Relaxed surfaces of Zr4O3 (R-3m)

Miller indices refer to the conventional cell with roughly a = 3.3 Å, c = 35.4 Å. A slab's termination, or an adsorbate's site, needn't be the most stable one. Unless it was free, the lattice is the bulk crystal's, which may come from another functional.

A (0001) slab (3 O and 4 Zr atoms), relaxed in r2SCAN:
7
Lattice="3.3677 0 0 -1.6838 2.9165 0 0 0 24.3805" pbc="T T F"
O 0 0 7.492
Zr 1.684 0.972 8.295
Zr 0 1.944 10.936
O 0 0 12.19
Zr 1.684 0.972 13.444
Zr 0 1.944 16.085
O 0 0 16.889
